Relaxed point defects in CuInSe2 (I-42d)

Each is one defect in a periodic cell, named by the atoms that it adds and removes. Nearby atoms may have rearranged, and its site needn't be the most stable one. Unless it was free, the lattice is the bulk crystal's, which may come from another functional.

One interstitial S atom (Cu12In12SSe24, charge -2), loosely relaxed in r2SCAN:
49
Lattice="2.9021 -8.7064 -5.8347 2.9021 8.7064 -5.8347 8.7064 -2.9021 5.8347" pbc="T T T"
Cu 5.65 -3.011 -8.795
In 8.71 -0.104 -8.718
Cu 5.778 2.867 -8.736
Se 7.149 -1.704 -7.348
Se 4.267 1.759 -7.192
Se 4.334 -4.226 -6.988
Cu 2.931 -8.574 -5.87
Cu 8.699 -2.925 -5.946
In 5.739 0.009 -5.912
Cu 8.654 2.87 -5.872
In 5.867 -5.807 -5.714
Cu 2.895 -2.822 -5.748
Se 9.948 -1.46 -4.486
Se 7.427 1.355 -4.468
Se 7.501 -4.299 -4.353
Se 4.242 -7.282 -4.305
Se 13.21 -4.005 -4.327
Se 4.181 -1.384 -4.33
Se 4.576 4.312 -4.311
In 5.844 -2.853 -2.984
Cu 8.686 -0.068 -3.024
In 11.562 -2.742 -2.885
Cu 8.647 -5.792 -2.841
Cu 2.84 -0.089 -2.808
In 6.019 2.831 -2.842
Se 10.098 1.294 -1.718
Se 4.417 -4.513 -1.562
Se 10.234 -10.241 -1.543
Se 10.195 -4.533 -1.494
Se 7.265 -1.274 -1.48
Se 4.308 1.326 -1.501
Se 7.234 -7.132 -1.439
Se 1.42 -1.368 -1.372
Se 7.392 4.503 -1.39
In 8.66 -2.998 -0.052
Cu 5.742 0.005 -0.094
In 8.755 -8.726 -0.014
In 3.047 -2.926 -0.01
Cu 11.417 0.063 0.112
In 8.784 2.859 0.155
Se 7.011 -4.376 1.404
Se 6.825 1.508 1.414
Se 10.349 -7.256 1.451
Se 10.226 -1.75 1.49
Se 4.593 -1.444 1.47
S 10.318 1.483 1.472
In 8.683 -5.802 2.845
In 8.722 0.15 2.782
Cu 5.859 -2.896 2.944

One interstitial S atom (Cu12In12SSe24), loosely relaxed in r2SCAN:
49
Lattice="2.9021 -8.7064 -5.8347 2.9021 8.7064 -5.8347 8.7064 -2.9021 5.8347" pbc="T T T"
Cu 5.752 -2.93 -8.731
Cu 5.421 3.187 -8.344
Se 4.335 -4.229 -7.263
Se 7.224 -1.598 -7.344
Se 4.183 1.592 -7.158
In 5.875 -5.848 -5.892
Cu 8.697 -2.852 -5.88
Cu 2.909 -2.916 -5.827
In 5.798 0.003 -5.842
In 11.648 -0.03 -5.791
In 5.708 5.951 -5.746
S 4.567 -7.987 -5.204
Se 13.189 -4.378 -4.38
Se 7.493 -4.335 -4.427
Se 4.211 -1.488 -4.391
Se 9.977 -1.449 -4.383
Se 7.451 1.445 -4.432
Se 4.15 4.377 -4.368
Se 4.457 -6.427 -3.457
Cu 2.957 -0.02 -2.95
In 11.503 2.847 -2.98
In 5.845 2.919 -2.992
In 5.843 -8.674 -2.875
Cu 8.717 -5.792 -2.934
In 5.819 -2.959 -2.936
In 11.577 -2.91 -2.924
Cu 8.682 -0.005 -2.938
Se 1.428 -1.369 -1.625
Se 4.448 1.27 -1.561
Se 10.076 -10.342 -1.515
Se 10.164 -4.547 -1.453
Se 7.269 -1.317 -1.487
Se 10.092 1.281 -1.457
Se 7.238 4.547 -1.494
Se 7.364 -7.101 -1.406
Se 4.327 -4.375 -1.285
Cu 11.433 5.627 -0.205
Cu 5.823 -0.025 -0.051
Cu 5.842 -5.824 -0.048
In 8.723 -2.905 -0.005
In 8.644 2.911 -0.006
Cu 11.483 0.067 0.085
Se 7.061 -4.349 1.416
Se 7.063 1.426 1.446
Se 10.308 -7.241 1.477
Se 10.301 -1.464 1.505
Se 4.555 -1.414 1.466
Cu 5.772 -2.925 2.844
In 8.671 -0.014 2.937

One interstitial S atom (Cu12In12SSe24, charge +2), relaxed in r2SCAN:
49
Lattice="2.9021 -8.7064 -5.8347 2.9021 8.7064 -5.8347 8.7064 -2.9021 5.8347" pbc="T T T"
S 5.538 1.604 -10.191
Cu 5.799 -2.977 -8.689
In 8.908 -0.215 -8.485
Cu 5.509 3.135 -8.549
Se 4.288 -4.181 -7.253
Se 7.226 -1.686 -7.22
Se 4.326 1.612 -7.106
In 6.004 -5.626 -5.969
Cu 8.771 -2.885 -5.782
Cu 2.91 -2.788 -5.828
Cu 2.901 2.968 -5.769
In 5.753 5.845 -5.825
In 5.881 0.013 -5.739
Se 4.739 -7.623 -4.651
Se 13.263 -4.519 -4.403
Se 10.123 -1.459 -4.386
Se 7.549 1.441 -4.361
Se 7.501 -4.33 -4.312
Se 4.213 -1.429 -4.343
Se 4.218 4.36 -4.33
In 5.893 2.885 -2.959
Cu 8.636 5.72 -2.992
Cu 8.781 -5.82 -2.903
In 5.811 -2.9 -2.899
In 11.765 -2.914 -2.947
Cu 8.799 -0.064 -2.941
Cu 2.931 0.042 -2.937
In 11.461 2.994 -2.908
Se 10.219 -4.485 -1.51
Se 7.286 -1.274 -1.489
Se 1.431 -1.248 -1.53
Se 4.411 1.284 -1.504
Se 10.17 1.264 -1.465
Se 7.343 -7.083 -1.431
Se 4.32 -4.507 -1.438
Se 7.26 4.508 -1.439
Cu 5.819 -5.826 -0.056
In 8.752 -2.889 -0.06
Cu 11.508 5.733 -0.1
In 8.848 -8.68 0.033
Cu 5.834 -0.011 -0.049
In 8.671 2.828 -0.017
Se 7.057 -4.307 1.359
Se 4.562 -1.459 1.416
Se 10.358 -1.459 1.437
Se 10.276 -7.017 1.491
Se 7.069 1.409 1.452
In 8.728 -0.023 2.879
Se 7.185 -1.662 4.221

One interstitial S atom (Cu12In12SSe24, charge -1, atomic moments summing to 0.8 μB), loosely relaxed in r2SCAN:
49
Lattice="2.9021 -8.7064 -5.8347 2.9021 8.7064 -5.8347 8.7064 -2.9021 5.8347" pbc="T T T"
Cu 5.61 -2.955 -8.771
In 8.711 -0.079 -8.744
Cu 5.781 2.864 -8.727
Se 7.16 -1.677 -7.349
Se 4.262 1.745 -7.2
Se 4.302 -4.197 -7.019
Cu 2.941 -8.585 -5.869
Cu 8.692 -2.927 -5.949
In 5.739 0.007 -5.886
Cu 8.689 2.88 -5.857
In 5.864 -5.805 -5.762
Cu 2.853 -2.832 -5.733
Se 9.963 -1.479 -4.486
Se 7.451 1.355 -4.467
Se 7.48 -4.309 -4.374
Se 4.236 -7.259 -4.326
Se 13.206 -4.025 -4.328
Se 4.169 -1.398 -4.336
Se 4.584 4.307 -4.327
In 5.832 -2.874 -2.982
Cu 8.669 -0.104 -3.03
Cu 8.632 -5.786 -2.854
In 11.54 -2.767 -2.867
In 6.035 2.828 -2.853
Cu 2.855 -0.061 -2.822
Se 10.064 1.274 -1.705
Se 10.239 -10.256 -1.533
Se 4.422 -4.534 -1.544
Se 10.171 -4.54 -1.486
Se 7.247 -1.284 -1.472
Se 4.333 1.325 -1.508
Se 7.234 -7.135 -1.445
Se 1.442 -1.353 -1.38
Se 7.384 4.508 -1.401
Cu 5.753 0.021 -0.072
In 8.752 -8.732 -0.025
In 8.648 -2.993 -0.049
In 3.067 -2.917 -0.02
Cu 11.402 0.073 0.087
In 8.761 2.872 0.148
Se 7.045 -4.39 1.443
Se 6.859 1.507 1.437
Se 10.335 -7.278 1.467
Se 10.243 -1.706 1.473
Se 4.598 -1.444 1.476
S 10.363 1.499 1.462
In 8.721 0.14 2.795
In 8.709 -5.813 2.886
Cu 5.865 -2.896 2.944

One interstitial S atom (Cu12In12SSe24, charge +1, atomic moments summing to 0.8 μB), loosely relaxed in r2SCAN:
49
Lattice="2.9021 -8.7064 -5.8347 2.9021 8.7064 -5.8347 8.7064 -2.9021 5.8347" pbc="T T T"
Cu 5.792 -2.969 -8.691
In 8.934 -0.199 -8.506
Cu 5.512 3.164 -8.512
Se 4.315 -4.196 -7.227
Se 7.229 -1.66 -7.24
Se 4.275 1.646 -7.095
In 6.025 -5.68 -5.955
Cu 8.762 -2.882 -5.804
Cu 2.903 -2.812 -5.818
In 5.843 0.028 -5.772
In 5.748 5.841 -5.847
Se 4.847 -7.741 -4.741
Se 13.244 -4.486 -4.388
Se 10.104 -1.464 -4.385
Se 4.211 -1.434 -4.351
Se 7.536 1.431 -4.386
S 2.811 -7.029 -4.327
Se 7.504 -4.326 -4.323
Se 4.212 4.37 -4.338
In 5.903 2.9 -2.984
Cu 8.657 5.731 -3.001
Cu 8.779 -5.807 -2.898
In 5.812 -2.9 -2.909
In 11.756 -2.888 -2.928
Cu 8.788 -0.059 -2.939
Cu 2.925 0.021 -2.923
In 11.443 2.983 -2.916
Se 10.073 -10.351 -1.603
Se 10.221 -4.485 -1.497
Se 1.407 -1.274 -1.535
Se 7.296 -1.29 -1.489
Se 4.451 1.283 -1.545
Se 10.141 1.275 -1.45
Se 7.266 4.516 -1.455
Se 7.356 -7.088 -1.424
Se 4.34 -4.503 -1.442
Cu 5.823 -5.837 -0.064
Cu 5.836 -0.028 -0.053
Cu 11.462 5.738 -0.111
In 8.847 -8.697 0.047
In 8.757 -2.896 -0.035
In 8.659 2.852 0.007
Cu 11.55 0.08 0.105
Se 7.05 -4.32 1.352
Se 4.564 -1.487 1.4
Se 10.245 -7.036 1.503
Se 10.327 -1.454 1.481
Se 7.059 1.408 1.458
In 8.712 -0.009 2.913
